Relaxed structures from a DFT study of EtCpH adsorbed on Ru(10-15)

They can include metastable forms and reference structures, such as a clean host or a free molecule. Learned potentials proposed many of the starting structures, and made any amorphous part.

A slab (C7H10Ru80), relaxed in rev-vdW-DF2 with the first 40 atoms held:
97
Lattice="12.5651 0 0 -1.1695 10.7792 0 0 0 25" pbc="T T F"
Ru 6.883 0.747 6
Ru 6.591 3.442 6
Ru 6.299 6.136 6
Ru 6.006 8.831 6
Ru 0.308 0.034 6.134
Ru 0.016 2.728 6.134
Ru -0.276 5.423 6.134
Ru -0.569 8.118 6.134
Ru 4.544 1.856 6.803
Ru 4.252 4.551 6.803
Ru 3.96 7.246 6.803
Ru 3.667 9.941 6.803
Ru 10.535 1.143 6.937
Ru 10.242 3.838 6.937
Ru 9.95 6.533 6.937
Ru 9.657 9.227 6.937
Ru 2.498 0.271 7.607
Ru 2.205 2.966 7.607
Ru 1.913 5.661 7.607
Ru 1.621 8.355 7.607
Ru 8.196 2.252 7.741
Ru 7.903 4.947 7.741
Ru 7.611 7.642 7.741
Ru 7.318 10.337 7.741
Ru 0.159 1.381 8.411
Ru -0.134 4.075 8.411
Ru -0.426 6.77 8.411
Ru -0.718 9.465 8.411
Ru 6.149 0.667 8.544
Ru 5.857 3.362 8.544
Ru 5.564 6.057 8.544
Ru 5.272 8.752 8.544
Ru 10.385 2.49 9.214
Ru 10.092 5.185 9.214
Ru 9.8 7.88 9.214
Ru 9.508 10.574 9.214
Ru 3.81 1.777 9.348
Ru 3.518 4.471 9.348
Ru 3.225 7.166 9.348
Ru 2.933 9.861 9.348
Ru 8.348 0.907 10.009
Ru 8.056 3.597 10.006
Ru 7.76 6.295 10
Ru 7.471 8.994 10.004
Ru 1.77 0.188 10.119
Ru 1.476 2.889 10.121
Ru 1.184 5.578 10.117
Ru 0.89 8.277 10.116
Ru 6.004 2.017 10.794
Ru 5.712 4.71 10.794
Ru 5.419 7.405 10.794
Ru 5.125 10.101 10.793
Ru 11.966 1.297 10.943
Ru 11.676 3.996 10.946
Ru 11.094 9.383 10.941
Ru 11.395 6.688 10.951
Ru 3.925 0.428 11.646
Ru 3.631 3.12 11.647
Ru 3.348 5.813 11.643
Ru 3.055 8.514 11.645
Ru 9.627 2.412 11.741
Ru 9.329 5.104 11.72
Ru 9.037 7.795 11.712
Ru 8.752 10.492 11.729
Ru 1.575 1.532 12.323
Ru 1.301 4.219 12.324
Ru 1.039 6.924 12.306
Ru 0.718 9.633 12.319
Ru 7.546 0.822 12.471
Ru 7.257 3.515 12.47
Ru 6.963 6.21 12.47
Ru 6.672 8.907 12.469
Ru 11.88 2.644 13.09
Ru 11.627 5.369 13.145
Ru 11.33 8.04 13.129
Ru 10.999 10.749 13.095
Ru 5.32 1.941 13.231
Ru 5.032 4.636 13.23
Ru 4.74 7.332 13.229
Ru 4.444 10.028 13.231
H 8.23 9.189 14.699
H 9.016 6.477 14.84
C 10.978 5.515 15.209
C -0.302 6.141 15.172
C -0.482 7.599 15.159
C 10.679 7.902 15.199
H 10.596 10.077 15.199
H 0.644 5.669 15.439
C 9.928 6.592 15.448
H 0.316 8.289 15.442
H 10.827 4.511 15.612
C 10.137 9.204 15.747
C 8.619 9.329 15.722
H 8.297 10.321 16.067
H 8.149 8.571 16.367
H 9.608 6.556 16.514
H 10.507 9.339 16.784

A slab (C7H10Ru80), relaxed in rev-vdW-DF2 with the first 40 atoms held:
97
Lattice="12.5651 0 0 -1.1695 10.7792 0 0 0 25" pbc="T T F"
Ru 6.883 0.747 6
Ru 6.591 3.442 6
Ru 6.299 6.136 6
Ru 6.006 8.831 6
Ru 0.308 0.034 6.134
Ru 0.016 2.728 6.134
Ru -0.276 5.423 6.134
Ru -0.569 8.118 6.134
Ru 4.544 1.856 6.803
Ru 4.252 4.551 6.803
Ru 3.96 7.246 6.803
Ru 3.667 9.941 6.803
Ru 10.535 1.143 6.937
Ru 10.242 3.838 6.937
Ru 9.95 6.533 6.937
Ru 9.657 9.227 6.937
Ru 2.498 0.271 7.607
Ru 2.205 2.966 7.607
Ru 1.913 5.661 7.607
Ru 1.621 8.355 7.607
Ru 8.196 2.252 7.741
Ru 7.903 4.947 7.741
Ru 7.611 7.642 7.741
Ru 7.318 10.337 7.741
Ru 0.159 1.381 8.411
Ru -0.134 4.075 8.411
Ru -0.426 6.77 8.411
Ru -0.718 9.465 8.411
Ru 6.149 0.667 8.544
Ru 5.857 3.362 8.544
Ru 5.564 6.057 8.544
Ru 5.272 8.752 8.544
Ru 10.385 2.49 9.214
Ru 10.092 5.185 9.214
Ru 9.8 7.88 9.214
Ru 9.508 10.574 9.214
Ru 3.81 1.777 9.348
Ru 3.518 4.471 9.348
Ru 3.225 7.166 9.348
Ru 2.933 9.861 9.348
Ru 8.347 0.909 10.005
Ru 8.056 3.598 10.009
Ru 7.762 6.293 10.006
Ru 7.468 8.99 10.002
Ru 1.768 0.193 10.117
Ru 1.478 2.885 10.119
Ru 1.184 5.585 10.12
Ru 0.89 8.273 10.118
Ru 6.004 2.016 10.794
Ru 5.711 4.711 10.794
Ru 5.42 7.405 10.794
Ru 5.127 10.1 10.793
Ru 11.97 1.298 10.943
Ru 11.678 3.995 10.942
Ru 11.103 9.387 10.947
Ru 11.394 6.689 10.951
Ru 3.931 0.428 11.645
Ru 3.634 3.121 11.644
Ru 3.341 5.815 11.649
Ru 3.057 8.508 11.645
Ru 9.631 2.403 11.732
Ru 9.333 5.105 11.724
Ru 9.031 7.795 11.715
Ru 8.749 10.494 11.717
Ru 1.592 1.548 12.323
Ru 1.286 4.227 12.325
Ru 1.014 6.918 12.325
Ru 0.746 9.623 12.308
Ru 7.55 0.822 12.47
Ru 7.255 3.517 12.473
Ru 6.965 6.209 12.471
Ru 6.673 8.905 12.47
Ru 11.887 2.652 13.085
Ru 11.603 5.342 13.111
Ru 11.281 8.059 13.137
Ru 11.063 10.737 13.14
Ru 5.322 1.941 13.23
Ru 5.03 4.635 13.231
Ru 4.742 7.33 13.231
Ru 4.449 10.027 13.229
H 10.312 5.026 14.593
H 8.639 9.328 14.712
C 10.429 8.106 15.168
C -0.773 8.563 15.207
C -0.769 10.031 15.194
C 10.45 10.513 15.189
H 11.824 5.745 15.437
H 8.882 6.654 15.424
C 9.523 9.322 15.371
C 10.734 5.555 15.507
H 0.091 7.987 15.546
H 0.112 10.618 15.457
H 11.349 0.71 15.602
C 9.918 6.818 15.772
H 10.605 4.794 16.291
H 9.14 9.307 16.416
H 9.849 6.976 16.867

A slab (C7H10Ru80), relaxed in rev-vdW-DF2 with the first 40 atoms held:
97
Lattice="12.5651 0 0 -1.1695 10.7792 0 0 0 25" pbc="T T F"
Ru 6.883 0.747 6
Ru 6.591 3.442 6
Ru 6.299 6.136 6
Ru 6.006 8.831 6
Ru 0.308 0.034 6.134
Ru 0.016 2.728 6.134
Ru -0.276 5.423 6.134
Ru -0.569 8.118 6.134
Ru 4.544 1.856 6.803
Ru 4.252 4.551 6.803
Ru 3.96 7.246 6.803
Ru 3.667 9.941 6.803
Ru 10.535 1.143 6.937
Ru 10.242 3.838 6.937
Ru 9.95 6.533 6.937
Ru 9.657 9.227 6.937
Ru 2.498 0.271 7.607
Ru 2.205 2.966 7.607
Ru 1.913 5.661 7.607
Ru 1.621 8.355 7.607
Ru 8.196 2.252 7.741
Ru 7.903 4.947 7.741
Ru 7.611 7.642 7.741
Ru 7.318 10.337 7.741
Ru 0.159 1.381 8.411
Ru -0.134 4.075 8.411
Ru -0.426 6.77 8.411
Ru -0.718 9.465 8.411
Ru 6.149 0.667 8.544
Ru 5.857 3.362 8.544
Ru 5.564 6.057 8.544
Ru 5.272 8.752 8.544
Ru 10.385 2.49 9.214
Ru 10.092 5.185 9.214
Ru 9.8 7.88 9.214
Ru 9.508 10.574 9.214
Ru 3.81 1.777 9.348
Ru 3.518 4.471 9.348
Ru 3.225 7.166 9.348
Ru 2.933 9.861 9.348
Ru 8.346 0.91 10.006
Ru 8.058 3.601 10.009
Ru 7.761 6.291 10.004
Ru 7.467 8.99 10.003
Ru 1.767 0.191 10.12
Ru 1.478 2.886 10.116
Ru 1.188 5.581 10.116
Ru 0.891 8.276 10.124
Ru 6.005 2.016 10.793
Ru 5.711 4.71 10.794
Ru 5.419 7.405 10.794
Ru 5.125 10.099 10.794
Ru 11.968 1.297 10.941
Ru 11.674 3.993 10.944
Ru 11.383 6.69 10.942
Ru 11.099 9.383 10.928
Ru 3.929 0.427 11.65
Ru 3.635 3.122 11.645
Ru 3.349 5.813 11.645
Ru 3.054 8.51 11.647
Ru 9.63 2.403 11.743
Ru 9.337 5.109 11.74
Ru 9.031 7.795 11.713
Ru 8.745 10.488 11.714
Ru 1.594 1.553 12.321
Ru 1.288 4.223 12.314
Ru 1.013 6.908 12.321
Ru 0.735 9.632 12.311
Ru 7.55 0.821 12.471
Ru 7.257 3.514 12.472
Ru 6.966 6.208 12.47
Ru 6.67 8.906 12.469
Ru 11.896 2.667 13.089
Ru 11.6 5.323 13.092
Ru 11.307 8.064 13.12
Ru 11.007 10.712 13.128
Ru 5.321 1.942 13.23
Ru 5.032 4.635 13.231
Ru 4.744 7.33 13.231
Ru 4.447 10.026 13.232
H 1.693 6.827 14.693
C 10.467 8.464 15.094
H 0.963 9.668 15.065
C 10.255 9.912 15.088
H 9.268 10.362 15.211
H 9.659 7.749 15.265
C -0.696 8.195 15.25
C -1.055 10.573 15.254
H 11.898 6.037 15.388
C -0.005 9.52 15.58
H 0.199 0.796 15.68
C 1.354 6.76 15.747
C -0.158 6.918 15.852
H 1.685 5.783 16.129
H 1.88 7.549 16.306
H 0.219 9.547 16.671
H -0.453 6.877 16.921

A slab (C7H10Ru80), relaxed in rev-vdW-DF2 with the first 40 atoms held:
97
Lattice="12.5651 0 0 -1.1695 10.7792 0 0 0 25" pbc="T T F"
Ru 6.883 0.747 6
Ru 6.591 3.442 6
Ru 6.299 6.136 6
Ru 6.006 8.831 6
Ru 0.308 0.034 6.134
Ru 0.016 2.728 6.134
Ru -0.276 5.423 6.134
Ru -0.569 8.118 6.134
Ru 4.544 1.856 6.803
Ru 4.252 4.551 6.803
Ru 3.96 7.246 6.803
Ru 3.667 9.941 6.803
Ru 10.535 1.143 6.937
Ru 10.242 3.838 6.937
Ru 9.95 6.533 6.937
Ru 9.657 9.227 6.937
Ru 2.498 0.271 7.607
Ru 2.205 2.966 7.607
Ru 1.913 5.661 7.607
Ru 1.621 8.355 7.607
Ru 8.196 2.252 7.741
Ru 7.903 4.947 7.741
Ru 7.611 7.642 7.741
Ru 7.318 10.337 7.741
Ru 0.159 1.381 8.411
Ru -0.134 4.075 8.411
Ru -0.426 6.77 8.411
Ru -0.718 9.465 8.411
Ru 6.149 0.667 8.544
Ru 5.857 3.362 8.544
Ru 5.564 6.057 8.544
Ru 5.272 8.752 8.544
Ru 10.385 2.49 9.214
Ru 10.092 5.185 9.214
Ru 9.8 7.88 9.214
Ru 9.508 10.574 9.214
Ru 3.81 1.777 9.348
Ru 3.518 4.471 9.348
Ru 3.225 7.166 9.348
Ru 2.933 9.861 9.348
Ru 8.349 0.907 10.009
Ru 8.054 3.596 10.005
Ru 7.76 6.296 10.004
Ru 7.468 8.994 10.005
Ru 1.769 0.189 10.116
Ru 1.478 2.886 10.117
Ru 1.184 5.58 10.119
Ru 0.889 8.277 10.125
Ru 6.005 2.017 10.794
Ru 5.712 4.711 10.794
Ru 5.418 7.405 10.794
Ru 5.127 10.1 10.793
Ru 11.972 1.303 10.939
Ru 11.675 3.994 10.941
Ru 11.392 6.691 10.927
Ru 11.099 9.379 10.949
Ru 3.929 0.428 11.646
Ru 3.636 3.121 11.644
Ru 3.347 5.815 11.648
Ru 3.051 8.511 11.649
Ru 9.63 2.409 11.737
Ru 9.326 5.104 11.715
Ru 9.035 7.798 11.715
Ru 8.748 10.488 11.735
Ru 1.586 1.54 12.314
Ru 1.305 4.212 12.319
Ru 1.028 6.926 12.312
Ru 0.728 9.633 12.321
Ru 7.549 0.819 12.472
Ru 7.256 3.515 12.471
Ru 6.963 6.211 12.47
Ru 6.673 8.907 12.469
Ru 11.903 2.655 13.083
Ru 11.582 5.367 13.119
Ru 11.32 8.018 13.134
Ru 11.007 10.748 13.103
Ru 5.322 1.941 13.231
Ru 5.032 4.635 13.231
Ru 4.74 7.333 13.232
Ru 4.445 10.026 13.23
H 0.289 0.304 14.916
H 1.255 6.905 15.033
C 10.692 5.916 15.081
C 10.574 7.375 15.098
H 9.832 5.256 15.212
C -0.498 5.553 15.235
H 9.618 7.876 15.267
C -0.688 7.955 15.276
H 10.183 10.105 15.435
C 0.29 6.812 15.566
H -0.186 4.593 15.651
C 11.206 10.415 15.703
H 0.618 9.556 15.844
C -0.428 9.247 16.017
H 12.284 0.339 16.546
H 0.537 6.821 16.651
H -0.499 9.018 17.1

A slab (C7H10Ru80), relaxed in rev-vdW-DF2 with the first 40 atoms held:
97
Lattice="12.5651 0 0 -1.1695 10.7792 0 0 0 25" pbc="T T F"
Ru 6.883 0.747 6
Ru 6.591 3.442 6
Ru 6.299 6.136 6
Ru 6.006 8.831 6
Ru 0.308 0.034 6.134
Ru 0.016 2.728 6.134
Ru -0.276 5.423 6.134
Ru -0.569 8.118 6.134
Ru 4.544 1.856 6.803
Ru 4.252 4.551 6.803
Ru 3.96 7.246 6.803
Ru 3.667 9.941 6.803
Ru 10.535 1.143 6.937
Ru 10.242 3.838 6.937
Ru 9.95 6.533 6.937
Ru 9.657 9.227 6.937
Ru 2.498 0.271 7.607
Ru 2.205 2.966 7.607
Ru 1.913 5.661 7.607
Ru 1.621 8.355 7.607
Ru 8.196 2.252 7.741
Ru 7.903 4.947 7.741
Ru 7.611 7.642 7.741
Ru 7.318 10.337 7.741
Ru 0.159 1.381 8.411
Ru -0.134 4.075 8.411
Ru -0.426 6.77 8.411
Ru -0.718 9.465 8.411
Ru 6.149 0.667 8.544
Ru 5.857 3.362 8.544
Ru 5.564 6.057 8.544
Ru 5.272 8.752 8.544
Ru 10.385 2.49 9.214
Ru 10.092 5.185 9.214
Ru 9.8 7.88 9.214
Ru 9.508 10.574 9.214
Ru 3.81 1.777 9.348
Ru 3.518 4.471 9.348
Ru 3.225 7.166 9.348
Ru 2.933 9.861 9.348
Ru 8.347 0.91 10.007
Ru 8.056 3.6 10.008
Ru 7.762 6.293 10.004
Ru 7.468 8.99 10.002
Ru 1.768 0.193 10.116
Ru 1.477 2.885 10.12
Ru 1.183 5.585 10.12
Ru 0.89 8.272 10.12
Ru 6.004 2.016 10.793
Ru 5.71 4.711 10.793
Ru 5.419 7.405 10.794
Ru 5.128 10.101 10.793
Ru 11.969 1.297 10.945
Ru 11.678 3.989 10.937
Ru 11.393 6.693 10.953
Ru 11.103 9.386 10.95
Ru 3.931 0.428 11.646
Ru 3.631 3.122 11.647
Ru 3.341 5.815 11.648
Ru 3.056 8.508 11.644
Ru 9.628 2.407 11.736
Ru 9.33 5.104 11.733
Ru 9.036 7.795 11.713
Ru 8.747 10.492 11.718
Ru 1.593 1.545 12.323
Ru 1.286 4.226 12.322
Ru 1.018 6.921 12.323
Ru 0.748 9.626 12.307
Ru 7.549 0.821 12.471
Ru 7.255 3.517 12.471
Ru 6.965 6.208 12.47
Ru 6.671 8.905 12.471
Ru 11.882 2.653 13.085
Ru 11.581 5.333 13.095
Ru 11.308 8.066 13.138
Ru 11.044 10.73 13.141
Ru 5.32 1.942 13.231
Ru 5.029 4.635 13.231
Ru 4.741 7.33 13.231
Ru 4.448 10.027 13.229
H 8.623 9.191 14.688
H -0.605 5.805 14.995
H 9.245 6.348 15.054
C 10.482 8.089 15.181
C -0.756 8.63 15.222
C -0.837 10.097 15.206
C 10.354 10.491 15.171
C 9.499 9.246 15.357
H 0.144 8.103 15.543
H 0 10.732 15.496
H 11.178 0.674 15.559
C 10.058 6.733 15.695
H 10.792 4.668 15.828
C 11.175 5.697 15.806
H 9.105 9.22 16.398
H 11.795 5.847 16.705
H 9.606 6.87 16.699
